Relaxed structures from a DFT study of chd adsorbed on Si/Ti-terminated C54-TiSi2(131) (axes a < b < c)

They can include metastable forms and reference structures, such as a clean host or a free molecule. Learned potentials proposed many of the starting structures, and made any amorphous part.

A slab (C6H8Si48Ti24), relaxed in rev-vdW-DF2 with the first 36 atoms held:
86
Lattice="11.2998 0 0 -0.3276 9.7828 0 0 0 25" pbc="T T F"
Ti 2.534 0.134 6.02
Si -0.004 1.211 6
Si 8.731 2.317 6.04
Ti 6.192 3.394 6.02
Si 3.653 4.472 6
Si 1.088 5.578 6.04
Ti 9.849 6.655 6.02
Si 7.311 7.733 6
Si 4.746 8.839 6.04
Si 6.667 0.95 6.575
Si 4.103 2.057 6.615
Ti 1.564 3.134 6.596
Si 10.325 4.211 6.575
Si 7.76 5.317 6.615
Ti 5.221 6.395 6.596
Si 2.682 7.472 6.575
Si 0.117 8.578 6.615
Ti 8.879 9.656 6.596
Si 4.083 0.167 8.302
Si 1.518 1.274 8.342
Ti 10.279 2.351 8.322
Si 7.74 3.428 8.302
Si 5.175 4.535 8.342
Ti 2.636 5.612 8.322
Si 0.098 6.689 8.302
Si 8.832 7.796 8.342
Ti 6.294 8.873 8.322
Si 8.189 1.013 8.918
Ti 5.651 2.09 8.898
Si 3.112 3.168 8.878
Si 0.547 4.274 8.918
Ti 9.308 5.351 8.898
Si 6.769 6.428 8.878
Si 4.204 7.535 8.918
Ti 1.666 8.612 8.898
Si 10.427 9.69 8.878
Si 0.524 2.373 10.615
Si 4.181 5.636 10.613
Ti 10.368 7.834 10.636
Si 7.836 8.922 10.625
Si 5.596 0.263 10.702
Ti 3.057 1.317 10.662
Si 9.251 3.516 10.677
Ti 6.704 4.583 10.667
Si 1.619 6.782 10.674
Si 7.217 2.143 11.187
Ti 2.085 4.31 11.227
Si 10.886 5.413 11.178
Si 8.268 6.522 11.24
Ti 5.751 7.56 11.177
Si 3.235 8.669 11.204
Ti 9.735 1.043 11.281
Si 4.614 3.238 11.28
Si 0.633 9.759 11.349
Ti 7.159 0.289 12.909
Si 1.997 2.431 12.91
Ti 10.803 3.569 12.866
Si 8.325 4.557 12.901
Si 5.641 5.736 12.937
Ti 3.168 6.783 12.874
Si 0.68 7.804 12.932
Si 9.348 8.917 12.921
Si 4.651 1.284 13.02
Ti 6.199 3.266 13.441
Ti 9.856 6.509 13.427
Si 8.687 2.194 13.525
Si 3.64 4.301 13.482
Si 7.264 7.569 13.45
Si 4.79 8.616 13.467
Si -0.005 1.148 13.563
Si 1.092 5.403 13.551
Ti 2.217 9.739 13.597
C 0.372 0.434 15.395
H 2.398 2.774 15.481
C 0.968 9.027 15.474
H 0.536 8.038 15.633
H 10.652 0.1 15.653
C 3.176 0.761 15.831
C 2.303 9.25 15.867
H 4.243 0.863 16.043
H 2.952 8.384 16.022
C 2.295 1.941 16.198
H 0.175 2.434 16.261
C 0.821 1.547 16.365
H 2.666 2.353 17.156
H 0.67 1.152 17.386

A slab (C6H8Si48Ti24), relaxed in rev-vdW-DF2 with the first 36 atoms held:
86
Lattice="11.2998 0 0 -0.3276 9.7828 0 0 0 25" pbc="T T F"
Ti 2.534 0.134 6.02
Si -0.004 1.211 6
Si 8.731 2.317 6.04
Ti 6.192 3.394 6.02
Si 3.653 4.472 6
Si 1.088 5.578 6.04
Ti 9.849 6.655 6.02
Si 7.311 7.733 6
Si 4.746 8.839 6.04
Si 6.667 0.95 6.575
Si 4.103 2.057 6.615
Ti 1.564 3.134 6.596
Si 10.325 4.211 6.575
Si 7.76 5.317 6.615
Ti 5.221 6.395 6.596
Si 2.682 7.472 6.575
Si 0.117 8.578 6.615
Ti 8.879 9.656 6.596
Si 4.083 0.167 8.302
Si 1.518 1.274 8.342
Ti 10.279 2.351 8.322
Si 7.74 3.428 8.302
Si 5.175 4.535 8.342
Ti 2.636 5.612 8.322
Si 0.098 6.689 8.302
Si 8.832 7.796 8.342
Ti 6.294 8.873 8.322
Si 8.189 1.013 8.918
Ti 5.651 2.09 8.898
Si 3.112 3.168 8.878
Si 0.547 4.274 8.918
Ti 9.308 5.351 8.898
Si 6.769 6.428 8.878
Si 4.204 7.535 8.918
Ti 1.666 8.612 8.898
Si 10.427 9.69 8.878
Ti 3.053 1.312 10.636
Si 0.521 2.401 10.625
Si 4.182 5.634 10.615
Si 7.839 8.897 10.613
Si 5.603 0.261 10.675
Si 9.254 3.524 10.701
Ti 6.715 4.578 10.662
Si 1.609 6.777 10.677
Ti 10.362 7.844 10.667
Si 0.954 0.001 11.241
Ti 9.736 1.039 11.177
Si 7.22 2.148 11.204
Si 10.875 5.404 11.187
Ti 5.742 7.572 11.226
Si 3.243 8.674 11.178
Si 4.618 3.237 11.349
Ti 2.093 4.304 11.281
Si 8.271 6.499 11.28
Ti 7.153 0.261 12.874
Si 4.666 1.282 12.934
Si 2.033 2.395 12.921
Ti 10.816 3.55 12.909
Si 5.654 5.694 12.91
Ti 3.161 6.83 12.867
Si 0.683 7.818 12.901
Si 9.298 8.997 12.937
Si 8.309 4.546 13.017
Ti 9.857 6.527 13.441
Ti 2.213 9.771 13.428
Si 11.249 1.047 13.45
Si 8.774 2.095 13.468
Si 1.046 5.454 13.525
Si 7.297 7.562 13.483
Ti 6.202 3.221 13.597
Si 3.654 4.407 13.562
Si 4.749 8.664 13.55
C 4.032 3.688 15.392
C 4.968 2.508 15.477
H 6.026 6.052 15.481
H 4.546 1.514 15.641
H 3.014 3.342 15.645
C 6.829 4.048 15.831
C 6.3 2.748 15.87
H 6.96 1.891 16.029
H 7.895 4.166 16.04
C 5.933 5.218 16.198
H 3.807 5.683 16.262
C 4.465 4.804 16.365
H 6.3 5.635 17.155
H 4.319 4.406 17.385

A slab (C6H8Si48Ti24), relaxed in rev-vdW-DF2 with the first 36 atoms held:
86
Lattice="11.2998 0 0 -0.3276 9.7828 0 0 0 25" pbc="T T F"
Ti 2.534 0.134 6.02
Si -0.004 1.211 6
Si 8.731 2.317 6.04
Ti 6.192 3.394 6.02
Si 3.653 4.472 6
Si 1.088 5.578 6.04
Ti 9.849 6.655 6.02
Si 7.311 7.733 6
Si 4.746 8.839 6.04
Si 6.667 0.95 6.575
Si 4.103 2.057 6.615
Ti 1.564 3.134 6.596
Si 10.325 4.211 6.575
Si 7.76 5.317 6.615
Ti 5.221 6.395 6.596
Si 2.682 7.472 6.575
Si 0.117 8.578 6.615
Ti 8.879 9.656 6.596
Si 4.083 0.167 8.302
Si 1.518 1.274 8.342
Ti 10.279 2.351 8.322
Si 7.74 3.428 8.302
Si 5.175 4.535 8.342
Ti 2.636 5.612 8.322
Si 0.098 6.689 8.302
Si 8.832 7.796 8.342
Ti 6.294 8.873 8.322
Si 8.189 1.013 8.918
Ti 5.651 2.09 8.898
Si 3.112 3.168 8.878
Si 0.547 4.274 8.918
Ti 9.308 5.351 8.898
Si 6.769 6.428 8.878
Si 4.204 7.535 8.918
Ti 1.666 8.612 8.898
Si 10.427 9.69 8.878
Si 0.509 2.397 10.645
Ti 6.699 4.579 10.641
Si 4.175 5.638 10.603
Si 7.828 8.91 10.634
Si 5.599 0.261 10.678
Ti 3.043 1.335 10.677
Si 9.267 3.5 10.668
Si 1.613 6.783 10.681
Ti 10.362 7.848 10.691
Ti 9.722 1.029 11.234
Si 7.223 2.144 11.176
Si 10.851 5.397 11.197
Ti 5.733 7.566 11.198
Si 3.237 8.686 11.167
Si 0.94 0.016 11.286
Si 4.604 3.269 11.3
Ti 2.082 4.306 11.265
Si 8.254 6.519 11.259
Si 8.272 4.535 12.792
Ti 3.217 6.828 12.837
Ti 7.138 0.278 12.881
Si 4.679 1.277 12.907
Si 5.687 5.723 12.95
Si 0.686 7.789 12.897
Si 2.001 2.435 12.957
Ti 10.754 3.59 12.976
Si 9.328 8.96 13.033
Ti 6.206 3.249 13.445
Ti 2.225 9.771 13.444
Si -0.034 1.051 13.515
Si 8.71 2.11 13.506
Si 3.716 4.328 13.492
Si 1.215 5.467 13.514
Ti 9.853 6.445 13.524
Si 7.243 7.597 13.451
Si 4.773 8.655 13.531
C 10.519 4.787 15.219
H 10.103 3.769 15.316
C 0.72 4.955 15.333
H 0.878 7.983 15.545
H 1.21 3.992 15.56
H 8.618 5.697 15.736
C 9.704 5.851 15.709
C 10.21 7.13 15.935
H 9.511 7.919 16.221
C 0.368 7.325 16.278
C 1.112 5.988 16.408
H 2.201 6.149 16.392
H 0.429 7.868 17.238
H 0.857 5.545 17.389

A slab (C6H8Si48Ti24), relaxed in rev-vdW-DF2 with the first 36 atoms held:
86
Lattice="11.2998 0 0 -0.3276 9.7828 0 0 0 25" pbc="T T F"
Ti 2.534 0.134 6.02
Si -0.004 1.211 6
Si 8.731 2.317 6.04
Ti 6.192 3.394 6.02
Si 3.653 4.472 6
Si 1.088 5.578 6.04
Ti 9.849 6.655 6.02
Si 7.311 7.733 6
Si 4.746 8.839 6.04
Si 6.667 0.95 6.575
Si 4.103 2.057 6.615
Ti 1.564 3.134 6.596
Si 10.325 4.211 6.575
Si 7.76 5.317 6.615
Ti 5.221 6.395 6.596
Si 2.682 7.472 6.575
Si 0.117 8.578 6.615
Ti 8.879 9.656 6.596
Si 4.083 0.167 8.302
Si 1.518 1.274 8.342
Ti 10.279 2.351 8.322
Si 7.74 3.428 8.302
Si 5.175 4.535 8.342
Ti 2.636 5.612 8.322
Si 0.098 6.689 8.302
Si 8.832 7.796 8.342
Ti 6.294 8.873 8.322
Si 8.189 1.013 8.918
Ti 5.651 2.09 8.898
Si 3.112 3.168 8.878
Si 0.547 4.274 8.918
Ti 9.308 5.351 8.898
Si 6.769 6.428 8.878
Si 4.204 7.535 8.918
Ti 1.666 8.612 8.898
Si 10.427 9.69 8.878
Si 0.514 2.374 10.617
Si 4.165 5.649 10.64
Ti 10.368 7.836 10.629
Si 7.837 8.924 10.623
Si 5.594 0.258 10.693
Ti 3.048 1.325 10.678
Si 9.238 3.522 10.681
Ti 6.695 4.595 10.683
Si 1.631 6.763 10.665
Si 7.21 2.149 11.185
Ti 2.082 4.288 11.22
Si 10.88 5.406 11.179
Ti 5.759 7.559 11.169
Si 3.243 8.659 11.191
Ti 9.723 1.05 11.278
Si 4.601 3.253 11.288
Si 8.277 6.527 11.253
Si 0.632 9.769 11.314
Ti 10.786 3.544 12.85
Si 0.674 7.791 12.793
Ti 7.15 0.281 12.907
Si 4.668 1.283 12.936
Si 8.317 4.585 12.929
Ti 3.12 6.82 12.941
Si 9.359 8.93 12.931
Si 1.965 2.425 12.976
Si 5.61 5.763 12.971
Ti 6.181 3.283 13.444
Si 8.648 2.208 13.505
Si 3.61 4.302 13.503
Si 1.095 5.336 13.525
Ti 9.885 6.52 13.455
Si 7.279 7.565 13.459
Si 4.816 8.599 13.468
Si -0.035 1.082 13.59
Ti 2.21 9.736 13.559
H -0.143 7.616 15.16
C 0.398 0.917 15.537
C 1.823 8.435 15.627
C 1.887 1.092 15.65
H 2.508 7.597 15.788
C 2.349 9.736 15.843
H 11.191 1.81 15.937
H 2.297 2.08 15.863
H 3.752 0.079 16.015
C 0.374 8.179 15.983
H 9.807 9.296 16.118
C 10.883 9.457 16.296
H 0.336 7.496 16.85
H -0.303 9.677 17.373

A slab (C6H8Si48Ti24), relaxed in rev-vdW-DF2 with the first 36 atoms held:
86
Lattice="11.2998 0 0 -0.3276 9.7828 0 0 0 25" pbc="T T F"
Ti 2.534 0.134 6.02
Si -0.004 1.211 6
Si 8.731 2.317 6.04
Ti 6.192 3.394 6.02
Si 3.653 4.472 6
Si 1.088 5.578 6.04
Ti 9.849 6.655 6.02
Si 7.311 7.733 6
Si 4.746 8.839 6.04
Si 6.667 0.95 6.575
Si 4.103 2.057 6.615
Ti 1.564 3.134 6.596
Si 10.325 4.211 6.575
Si 7.76 5.317 6.615
Ti 5.221 6.395 6.596
Si 2.682 7.472 6.575
Si 0.117 8.578 6.615
Ti 8.879 9.656 6.596
Si 4.083 0.167 8.302
Si 1.518 1.274 8.342
Ti 10.279 2.351 8.322
Si 7.74 3.428 8.302
Si 5.175 4.535 8.342
Ti 2.636 5.612 8.322
Si 0.098 6.689 8.302
Si 8.832 7.796 8.342
Ti 6.294 8.873 8.322
Si 8.189 1.013 8.918
Ti 5.651 2.09 8.898
Si 3.112 3.168 8.878
Si 0.547 4.274 8.918
Ti 9.308 5.351 8.898
Si 6.769 6.428 8.878
Si 4.204 7.535 8.918
Ti 1.666 8.612 8.898
Si 10.427 9.69 8.878
Si 0.506 2.388 10.616
Si 4.197 5.625 10.594
Si 1.675 6.732 10.602
Si 7.806 8.926 10.588
Si 5.585 0.276 10.688
Ti 3.032 1.34 10.706
Si 9.243 3.533 10.706
Ti 6.706 4.596 10.661
Ti 10.349 7.869 10.76
Si 7.211 2.164 11.167
Ti 2.107 4.278 11.19
Si 10.902 5.428 11.185
Ti 5.733 7.573 11.184
Si 3.248 8.67 11.16
Ti 9.728 1.036 11.289
Si 4.62 3.248 11.286
Si 8.249 6.531 11.26
Si 0.948 0.003 11.399
Ti 3.181 6.775 12.849
Ti 7.118 0.3 12.867
Ti 10.784 3.616 12.88
Si 5.64 5.73 12.938
Si 0.81 7.694 12.854
Si 4.664 1.29 12.999
Si 8.326 4.623 12.962
Si 9.122 8.961 12.979
Si 2.007 2.485 13.057
Si -0.008 1.196 13.449
Si 8.63 2.245 13.437
Ti 6.203 3.278 13.448
Ti 9.914 6.618 13.434
Si 3.659 4.301 13.515
Si 1.25 5.243 13.517
Si 7.163 7.6 13.482
Si 4.762 8.644 13.483
Ti 2.239 9.72 13.453
C -0.081 7.75 14.841
C 10.056 8.689 14.853
C 1.312 8.296 15.005
C 10.799 0.356 15.136
H 2.469 0.608 15.298
H 2.014 7.502 15.292
H 9.894 0.906 15.442
H 11.044 6.805 15.412
H 9.266 8.373 15.555
C 1.526 9.558 15.82
C 0.546 0.441 16.246
H 0.724 1.496 16.511
H 2.182 9.345 16.678
H -0.165 9.714 17.149
